Relaxed structures from a DFT study of interstitial F at the threading edge (a-type) dislocation in GaN (P63mc)

They can include metastable forms and reference structures, such as a clean host or a free molecule. Learned potentials proposed many of the starting structures, and made any amorphous part.

The defect in the dipole's cell (FGa340N340, net moment 1 μB), relaxed in r2SCAN:
681
Lattice="27.1054 0 -0.0001 1.511 27.6512 -0.0001 0 0 10.3674" pbc="T T T"
Ga 19.521 1.547 0.001
Ga 16.19 1.609 0.001
Ga 22.859 1.599 0.001
Ga 12.818 1.772 0.001
Ga 26.25 1.758 0.001
Ga 2.558 1.942 0.001
Ga 9.425 1.953 0.001
Ga 17.883 4.289 -0.001
Ga 21.161 4.277 -0.001
Ga 4.122 4.739 0.001
Ga 7.866 4.756 0.002
Ga 17.974 9.805 0
Ga 21.074 9.771 0
Ga 24.165 9.849 0
Ga 14.909 9.939 0
Ga 27.196 10.041 0
Ga 11.895 10.129 0
Ga 13.499 12.893 -0.001
Ga 10.526 13.121 0
Ga 7.515 13.284 -0.001
Ga 12.075 15.861 0.001
Ga 2.901 15.971 0.001
Ga 9.045 16.013 0.003
Ga 5.971 16.053 0.002
Ga 13.678 18.607 0.002
Ga 1.292 18.685 0.002
Ga 10.612 18.748 0.004
Ga 4.388 18.796 0.003
Ga 7.506 18.816 0.003
Ga 18.663 21.11 0.011
Ga 23.399 21.138 0.01
Ga 2.697 21.499 0.001
Ga 9.105 21.548 0.002
Ga 12.295 21.457 0.001
Ga 5.903 21.564 0.002
Ga 21.032 23.662 0.02
Ga 17.502 23.906 0.005
Ga 24.57 23.927 0.006
Ga 14.121 24.094 0.002
Ga 27.971 24.12 0.003
Ga 10.797 24.238 0.001
Ga 4.208 24.255 0.001
Ga 7.506 24.294 0.001
Ga 19.345 26.481 0.003
Ga 22.72 26.483 0.003
Ga 15.933 26.667 0.004
Ga 26.148 26.673 0.005
Ga 12.546 26.849 0.003
Ga 2.45 26.854 0.003
Ga 5.838 27.003 0.001
Ga 9.173 27.001 0.001
F 21.026 20.741 1.753
N 17.977 9.813 1.945
N 21.077 9.777 1.944
N 24.17 9.857 1.944
N 14.906 9.952 1.948
N 11.878 10.144 1.946
N 27.211 10.052 1.943
N 3.035 10.376 1.924
N 8.943 10.418 1.925
N 5.988 10.65 1.901
N 19.525 12.556 1.934
N 22.573 12.578 1.933
N 16.502 12.701 1.941
N 25.582 12.772 1.938
N 13.508 12.914 1.944
N 1.436 13.066 1.936
N 10.533 13.134 1.939
N 4.438 13.292 1.93
N 7.527 13.313 1.931
N 21.037 15.283 1.91
N 18.046 15.42 1.928
N 24.023 15.465 1.927
N 15.08 15.682 1.942
N 26.976 15.78 1.939
N 12.085 15.878 1.944
N 2.889 15.989 1.94
N 9.057 16.03 1.942
N 5.971 16.068 1.941
N 19.59 18.086 1.903
N 22.467 18.108 1.903
N 16.684 18.438 1.936
N 25.371 18.497 1.935
N 13.673 18.623 1.946
N 1.296 18.697 1.944
N 4.389 18.803 1.947
N 7.51 18.823 1.948
N 10.616 18.759 1.947
N 19.521 1.527 1.967
N 16.193 1.585 1.968
N 22.857 1.573 1.967
N 12.816 1.749 1.966
N 26.252 1.73 1.966
N 2.562 1.917 1.968
N 9.42 1.931 1.969
N 5.995 2.095 1.975
N 17.882 4.276 1.961
N 21.164 4.262 1.961
N 24.471 4.334 1.961
N 14.588 4.37 1.962
N 0.73 4.497 1.964
N 11.243 4.537 1.965
N 4.168 4.711 1.973
N 7.818 4.73 1.974
N 19.524 7.007 1.954
N 22.732 7.029 1.954
N 16.324 7.072 1.955
N 25.954 7.143 1.954
N 13.122 7.211 1.956
N 2.092 7.361 1.952
N 9.893 7.413 1.954
N 5.212 7.797 1.952
N 6.781 7.808 1.952
N 18.485 21.155 1.965
N 23.57 21.18 1.964
N 15.418 21.321 1.952
N 26.652 21.365 1.951
N 2.71 21.494 1.954
N 9.104 21.545 1.955
N 12.282 21.458 1.954
N 5.907 21.559 1.954
N 21.032 23.637 1.995
N 17.492 23.889 1.973
N 24.579 23.905 1.972
N 14.117 24.076 1.964
N 27.976 24.096 1.964
N 4.208 24.235 1.962
N 10.798 24.222 1.962
N 7.507 24.279 1.962
N 19.348 26.456 1.975
N 22.717 26.456 1.975
N 15.934 26.64 1.969
N 26.148 26.641 1.969
N 2.45 26.824 1.966
N 12.547 26.824 1.966
N 5.834 26.977 1.968
N 9.177 26.977 1.968
Ga 17.85 0.668 2.594
Ga 21.193 0.667 2.594
Ga 14.47 0.829 2.595
Ga 24.588 0.827 2.595
Ga 0.892 1.008 2.596
Ga 11.082 1.011 2.596
Ga 4.31 1.179 2.593
Ga 7.679 1.181 2.593
Ga 16.218 3.435 2.593
Ga 19.52 3.376 2.593
Ga 22.83 3.42 2.593
Ga 12.881 3.59 2.594
Ga 26.186 3.567 2.594
Ga 2.484 3.756 2.598
Ga 9.498 3.774 2.598
Ga 5.995 3.972 2.598
Ga 17.909 6.12 2.593
Ga 21.134 6.104 2.593
Ga 14.687 6.215 2.592
Ga 24.373 6.175 2.592
Ga 0.528 6.333 2.591
Ga 11.45 6.378 2.592
Ga 3.818 6.534 2.593
Ga 8.175 6.555 2.594
Ga 19.519 8.845 2.594
Ga 16.402 8.913 2.595
Ga 22.649 8.866 2.594
Ga 25.757 8.979 2.595
Ga 13.324 9.055 2.596
Ga 1.701 9.186 2.597
Ga 10.291 9.246 2.597
Ga 4.611 9.553 2.59
Ga 7.378 9.57 2.59
Ga 17.978 11.644 2.593
Ga 21.057 11.604 2.591
Ga 24.132 11.687 2.592
Ga 14.943 11.795 2.594
Ga 27.153 11.893 2.592
Ga 11.945 11.995 2.593
Ga 3.008 12.196 2.592
Ga 8.973 12.239 2.592
Ga 5.988 12.405 2.592
Ga 19.511 14.368 2.587
Ga 22.576 14.389 2.587
Ga 16.493 14.532 2.59
Ga 25.588 14.601 2.589
Ga 13.52 14.762 2.591
Ga 1.441 14.896 2.591
Ga 10.527 14.966 2.593
Ga 4.449 15.096 2.594
Ga 7.507 15.117 2.595
Ga 21.036 17.057 2.582
Ga 18.037 17.228 2.575
Ga 24.033 17.271 2.573
Ga 15.117 17.527 2.589
Ga 26.949 17.616 2.589
Ga 12.105 17.715 2.593
Ga 2.87 17.81 2.594
Ga 5.955 17.888 2.594
Ga 9.049 17.853 2.594
Ga 19.623 19.818 2.589
Ga 22.439 19.838 2.591
Ga 16.87 20.272 2.595
Ga 25.193 20.325 2.596
Ga 1.166 20.522 2.595
Ga 13.808 20.456 2.594
Ga 4.326 20.63 2.593
Ga 10.672 20.589 2.593
Ga 7.503 20.652 2.593
Ga 19.134 22.914 2.596
Ga 22.931 22.935 2.595
Ga 15.737 23.133 2.589
Ga 26.343 23.172 2.59
Ga 2.577 23.321 2.591
Ga 12.418 23.288 2.59
Ga 5.869 23.391 2.591
Ga 9.139 23.379 2.591
Ga 21.032 25.537 2.593
Ga 17.592 25.721 2.595
Ga 24.48 25.735 2.596
Ga 14.196 25.906 2.595
Ga 27.896 25.923 2.595
Ga 4.173 26.072 2.593
Ga 7.506 26.12 2.592
Ga 10.831 26.061 2.593
N 20.241 19.864 4.446
N 21.819 19.876 4.447
N 17.913 6.124 4.546
N 21.128 6.111 4.546
N 14.711 6.215 4.545
N 24.348 6.181 4.545
N 0.447 6.325 4.541
N 11.534 6.365 4.542
N 3.561 6.492 4.521
N 8.438 6.512 4.522
N 19.516 8.841 4.538
N 16.404 8.904 4.538
N 22.643 8.862 4.537
N 13.341 9.04 4.538
N 25.741 8.968 4.535
N 1.662 9.167 4.532
N 10.333 9.222 4.533
N 4.539 9.538 4.502
N 7.454 9.555 4.503
N 17.969 11.631 4.532
N 21.056 11.595 4.531
N 24.14 11.673 4.53
N 14.938 11.78 4.535
N 27.158 11.88 4.532
N 11.942 11.975 4.536
N 3.005 12.191 4.523
N 8.979 12.232 4.524
N 5.99 12.37 4.512
N 19.501 14.351 4.519
N 22.588 14.372 4.518
N 16.491 14.526 4.528
N 25.592 14.597 4.527
N 13.514 14.743 4.536
N 1.447 14.886 4.53
N 10.521 14.955 4.534
N 4.455 15.08 4.528
N 7.5 15.101 4.529
N 21.038 17.014 4.49
N 18.079 17.247 4.503
N 23.995 17.292 4.502
N 15.14 17.515 4.535
N 26.929 17.609 4.533
N 12.112 17.705 4.539
N 2.863 17.803 4.536
N 9.046 17.845 4.538
N 5.951 17.882 4.537
N 17.107 20.244 4.546
N 24.961 20.299 4.545
N 28.198 20.519 4.549
N 4.304 20.633 4.547
N 10.692 20.588 4.548
N 7.502 20.654 4.547
N 17.846 0.693 4.562
N 21.196 0.694 4.562
N 14.47 0.852 4.559
N 24.586 0.854 4.558
N 0.889 1.035 4.559
N 11.084 1.033 4.56
N 4.314 1.211 4.563
N 7.675 1.21 4.563
N 19.52 3.392 4.555
N 22.828 3.44 4.554
N 16.218 3.451 4.555
N 12.889 3.604 4.555
N 26.177 3.587 4.554
N 2.47 3.77 4.561
N 9.513 3.784 4.562
N 5.996 4.032 4.574
N 13.884 20.449 4.551
N 19.201 22.937 4.566
N 22.867 22.959 4.566
N 15.771 23.132 4.559
N 26.31 23.174 4.558
N 2.565 23.334 4.554
N 12.43 23.296 4.555
N 5.865 23.404 4.552
N 9.141 23.39 4.553
N 21.032 25.572 4.573
N 17.6 25.74 4.564
N 24.472 25.757 4.564
N 14.202 25.924 4.559
N 27.889 25.946 4.559
N 4.174 26.097 4.558
N 7.505 26.14 4.557
N 10.83 26.083 4.559
Ga 4.885 7.715 5.086
Ga 7.111 7.73 5.088
Ga 19.521 1.549 5.185
Ga 16.19 1.61 5.185
Ga 22.859 1.601 5.185
Ga 12.819 1.771 5.185
Ga 26.249 1.757 5.185
Ga 2.557 1.94 5.185
Ga 9.426 1.951 5.185
Ga 5.995 2.127 5.182
Ga 17.883 4.29 5.183
Ga 21.162 4.278 5.183
Ga 14.594 4.384 5.181
Ga 24.464 4.353 5.181
Ga 0.71 4.511 5.179
Ga 11.264 4.546 5.179
Ga 4.122 4.738 5.185
Ga 7.867 4.756 5.186
Ga 19.522 7.012 5.182
Ga 22.719 7.034 5.182
Ga 16.335 7.074 5.182
Ga 25.909 7.146 5.18
Ga 13.168 7.209 5.179
Ga 1.945 7.353 5.18
Ga 10.043 7.401 5.18
Ga 17.974 9.806 5.184
Ga 21.074 9.773 5.184
Ga 14.911 9.942 5.184
Ga 24.165 9.85 5.185
Ga 27.194 10.044 5.184
Ga 11.896 10.13 5.184
Ga 3.013 10.374 5.179
Ga 8.969 10.415 5.18
Ga 5.99 10.574 5.168
Ga 19.519 12.543 5.184
Ga 22.58 12.565 5.184
Ga 16.495 12.692 5.183
Ga 25.589 12.764 5.183
Ga 13.5 12.895 5.184
Ga 1.445 13.056 5.182
Ga 10.527 13.122 5.184
Ga 4.452 13.264 5.183
Ga 7.515 13.285 5.183
Ga 21.038 15.254 5.188
Ga 18.05 15.421 5.182
Ga 24.021 15.466 5.182
Ga 15.075 15.662 5.184
Ga 26.984 15.766 5.184
Ga 12.078 15.862 5.186
Ga 2.898 15.972 5.186
Ga 9.046 16.013 5.187
Ga 5.97 16.054 5.186
Ga 19.644 18.081 5.185
Ga 22.419 18.1 5.186
Ga 16.723 18.411 5.194
Ga 25.338 18.473 5.194
Ga 13.693 18.604 5.189
Ga 1.279 18.682 5.189
Ga 10.619 18.747 5.188
Ga 4.382 18.796 5.188
Ga 7.507 18.816 5.187
Ga 18.816 21.127 5.197
Ga 23.246 21.152 5.197
Ga 15.549 21.293 5.19
Ga 26.526 21.341 5.19
Ga 2.67 21.494 5.187
Ga 9.112 21.546 5.186
Ga 12.324 21.452 5.187
Ga 5.897 21.562 5.186
Ga 21.032 23.695 5.202
Ga 17.515 23.898 5.197
Ga 24.558 23.919 5.197
Ga 14.133 24.082 5.187
Ga 27.96 24.108 5.188
Ga 10.802 24.234 5.185
Ga 4.203 24.25 5.185
Ga 7.506 24.291 5.185
Ga 19.345 26.488 5.189
Ga 22.72 26.49 5.189
Ga 15.937 26.663 5.189
Ga 26.144 26.669 5.189
Ga 2.447 26.849 5.187
Ga 12.549 26.844 5.187
Ga 5.837 27.001 5.185
Ga 9.174 26.999 5.185
N 26.252 1.729 7.15
N 17.882 4.276 7.145
N 21.164 4.262 7.144
N 24.471 4.334 7.145
N 14.588 4.37 7.146
N 0.73 4.497 7.148
N 11.243 4.536 7.149
N 19.524 7.008 7.138
N 22.732 7.03 7.137
N 16.324 7.073 7.139
N 25.954 7.144 7.138
N 13.122 7.211 7.14
N 2.092 7.361 7.136
N 9.893 7.413 7.137
N 5.212 7.797 7.135
N 6.781 7.808 7.136
N 17.977 9.815 7.129
N 21.077 9.779 7.128
N 24.17 9.858 7.128
N 14.906 9.953 7.131
N 11.878 10.144 7.129
N 27.211 10.053 7.126
N 3.035 10.376 7.108
N 8.943 10.418 7.109
N 5.988 10.65 7.084
N 19.526 12.561 7.119
N 22.573 12.583 7.118
N 16.502 12.703 7.123
N 25.583 12.774 7.121
N 13.508 12.914 7.128
N 1.437 13.066 7.12
N 10.533 13.134 7.123
N 4.438 13.293 7.114
N 7.527 13.313 7.114
N 21.037 15.296 7.106
N 18.044 15.429 7.111
N 24.025 15.473 7.11
N 15.079 15.683 7.127
N 26.977 15.782 7.123
N 12.085 15.879 7.127
N 2.889 15.989 7.123
N 9.057 16.031 7.125
N 5.971 16.068 7.124
N 19.572 18.112 7.072
N 22.487 18.13 7.072
N 16.685 18.438 7.127
N 25.371 18.497 7.126
N 13.676 18.621 7.129
N 1.293 18.696 7.128
N 4.388 18.803 7.13
N 7.51 18.823 7.131
N 10.617 18.759 7.131
N 18.574 21.148 7.1
N 23.48 21.171 7.099
N 15.465 21.307 7.13
N 26.606 21.35 7.13
N 2.696 21.491 7.135
N 9.108 21.544 7.137
N 12.297 21.455 7.136
N 5.904 21.558 7.137
N 14.122 24.07 7.147
N 27.971 24.09 7.146
N 4.206 24.232 7.145
N 10.8 24.219 7.146
N 7.507 24.277 7.145
N 2.449 26.822 7.149
N 12.549 26.822 7.149
N 19.521 1.526 7.151
N 16.193 1.585 7.152
N 22.857 1.572 7.151
N 12.817 1.748 7.15
N 2.562 1.916 7.152
N 9.42 1.93 7.152
N 5.995 2.094 7.159
N 4.168 4.71 7.156
N 7.818 4.729 7.157
N 21.031 23.627 7.18
N 17.5 23.883 7.16
N 24.572 23.899 7.159
N 19.349 26.454 7.16
N 22.716 26.454 7.16
N 15.935 26.639 7.152
N 26.147 26.639 7.152
N 5.833 26.976 7.151
N 9.178 26.976 7.151
Ga 19.905 19.938 7.744
Ga 22.153 19.957 7.742
Ga 17.851 0.667 7.779
Ga 21.192 0.666 7.779
Ga 14.47 0.828 7.779
Ga 24.587 0.826 7.779
Ga 0.891 1.007 7.779
Ga 11.082 1.01 7.779
Ga 4.309 1.178 7.776
Ga 7.679 1.18 7.776
Ga 16.218 3.435 7.777
Ga 19.52 3.376 7.777
Ga 22.83 3.42 7.777
Ga 12.882 3.589 7.777
Ga 26.185 3.567 7.777
Ga 2.483 3.756 7.781
Ga 9.499 3.773 7.781
Ga 5.995 3.972 7.782
Ga 17.909 6.12 7.777
Ga 21.134 6.104 7.776
Ga 14.687 6.215 7.776
Ga 24.373 6.175 7.776
Ga 0.528 6.333 7.775
Ga 11.45 6.378 7.775
Ga 3.818 6.533 7.776
Ga 8.175 6.555 7.778
Ga 19.52 8.847 7.777
Ga 16.402 8.914 7.779
Ga 22.649 8.867 7.777
Ga 25.757 8.98 7.779
Ga 13.324 9.055 7.779
Ga 1.7 9.186 7.78
Ga 10.291 9.246 7.781
Ga 4.611 9.553 7.774
Ga 7.378 9.57 7.773
Ga 17.979 11.647 7.776
Ga 21.057 11.608 7.775
Ga 24.132 11.69 7.776
Ga 14.944 11.796 7.777
Ga 27.153 11.894 7.775
Ga 11.945 11.995 7.776
Ga 3.008 12.196 7.776
Ga 8.973 12.239 7.776
Ga 5.988 12.405 7.776
Ga 19.509 14.379 7.772
Ga 22.577 14.4 7.771
Ga 16.496 14.537 7.773
Ga 25.585 14.606 7.772
Ga 13.521 14.763 7.776
Ga 1.441 14.897 7.775
Ga 10.527 14.966 7.777
Ga 4.449 15.096 7.778
Ga 7.507 15.117 7.778
Ga 21.036 17.102 7.751
Ga 18.058 17.252 7.772
Ga 24.013 17.295 7.773
Ga 15.121 17.53 7.778
Ga 26.945 17.618 7.778
Ga 12.107 17.716 7.777
Ga 2.868 17.812 7.778
Ga 5.955 17.889 7.778
Ga 9.049 17.854 7.778
Ga 16.956 20.267 7.776
Ga 25.108 20.319 7.776
Ga 1.14 20.521 7.77
Ga 13.835 20.455 7.77
Ga 4.319 20.63 7.774
Ga 10.679 20.59 7.773
Ga 7.504 20.652 7.775
Ga 19.143 22.897 7.796
Ga 22.922 22.918 7.795
Ga 15.744 23.124 7.774
Ga 26.336 23.162 7.775
Ga 2.574 23.318 7.774
Ga 12.421 23.285 7.773
Ga 5.868 23.39 7.775
Ga 9.14 23.377 7.774
Ga 21.031 25.531 7.782
Ga 17.593 25.717 7.78
Ga 24.478 25.731 7.78
Ga 14.198 25.903 7.777
Ga 27.893 25.919 7.777
Ga 4.172 26.071 7.776
Ga 7.506 26.119 7.775
Ga 10.832 26.06 7.776
N 17.847 0.689 9.746
N 21.195 0.69 9.746
N 14.469 0.855 9.742
N 24.588 0.858 9.742
N 0.891 1.039 9.742
N 11.082 1.037 9.743
N 4.314 1.213 9.747
N 7.674 1.212 9.747
N 19.52 3.391 9.738
N 22.828 3.439 9.738
N 16.219 3.451 9.738
N 12.889 3.605 9.738
N 26.177 3.588 9.738
N 2.471 3.772 9.745
N 9.512 3.785 9.745
N 17.913 6.123 9.73
N 21.128 6.11 9.73
N 14.711 6.214 9.729
N 24.348 6.18 9.728
N 0.447 6.325 9.725
N 11.534 6.365 9.726
N 3.562 6.492 9.705
N 8.438 6.512 9.706
N 19.516 8.84 9.722
N 16.404 8.903 9.722
N 22.643 8.86 9.721
N 13.34 9.038 9.721
N 25.741 8.967 9.719
N 1.664 9.165 9.715
N 10.333 9.222 9.717
N 4.54 9.537 9.685
N 7.454 9.554 9.686
N 17.968 11.629 9.715
N 21.056 11.592 9.714
N 24.14 11.671 9.714
N 14.933 11.774 9.718
N 27.163 11.874 9.715
N 11.94 11.973 9.72
N 3.006 12.189 9.707
N 8.978 12.231 9.708
N 5.99 12.369 9.696
N 19.499 14.349 9.703
N 22.589 14.37 9.703
N 16.478 14.509 9.711
N 25.606 14.58 9.71
N 13.508 14.74 9.72
N 1.453 14.883 9.714
N 10.518 14.953 9.717
N 4.457 15.078 9.712
N 7.5 15.099 9.713
N 21.038 17.035 9.673
N 18.039 17.208 9.702
N 24.033 17.253 9.702
N 15.118 17.509 9.721
N 26.95 17.603 9.719
N 12.102 17.702 9.723
N 2.873 17.801 9.72
N 9.043 17.843 9.722
N 5.954 17.881 9.721
N 19.765 19.812 9.658
N 22.302 19.835 9.656
N 16.951 20.267 9.728
N 25.116 20.324 9.726
N 1.146 20.522 9.726
N 13.829 20.452 9.727
N 4.32 20.633 9.728
N 10.675 20.589 9.729
N 7.501 20.654 9.728
N 15.747 23.146 9.744
N 26.334 23.189 9.743
N 2.574 23.34 9.738
N 12.42 23.302 9.739
N 5.868 23.406 9.736
N 9.138 23.392 9.736
N 17.593 25.748 9.747
N 24.479 25.766 9.746
N 14.196 25.933 9.742
N 27.895 25.955 9.741
N 4.176 26.101 9.741
N 7.505 26.142 9.74
N 10.827 26.087 9.742
N 5.996 4.033 9.758
N 19.16 22.932 9.768
N 22.908 22.956 9.767
N 21.032 25.555 9.759
Ga 4.885 7.714 10.27
Ga 7.111 7.73 10.271
Ga 19.607 18.095 10.331
Ga 22.452 18.118 10.33
Ga 5.996 2.128 10.365
Ga 14.594 4.383 10.365
Ga 24.464 4.352 10.365
Ga 0.71 4.511 10.362
Ga 11.263 4.546 10.362
Ga 19.522 7.011 10.366
Ga 22.719 7.033 10.365
Ga 16.335 7.073 10.365
Ga 25.909 7.144 10.363
Ga 13.168 7.207 10.363
Ga 1.946 7.352 10.363
Ga 10.043 7.401 10.364
Ga 3.013 10.374 10.363
Ga 8.969 10.415 10.363
Ga 5.99 10.573 10.351
Ga 19.519 12.543 10.365
Ga 22.579 12.565 10.365
Ga 16.491 12.684 10.366
Ga 25.594 12.756 10.365
Ga 1.446 13.054 10.365
Ga 4.453 13.264 10.366
Ga 21.038 15.27 10.351
Ga 18.036 15.404 10.359
Ga 24.035 15.45 10.359
Ga 15.071 15.66 10.364
Ga 26.988 15.764 10.364
Ga 16.703 18.421 10.354
Ga 25.355 18.484 10.354
Ga 15.469 21.307 10.364
Ga 26.605 21.356 10.364
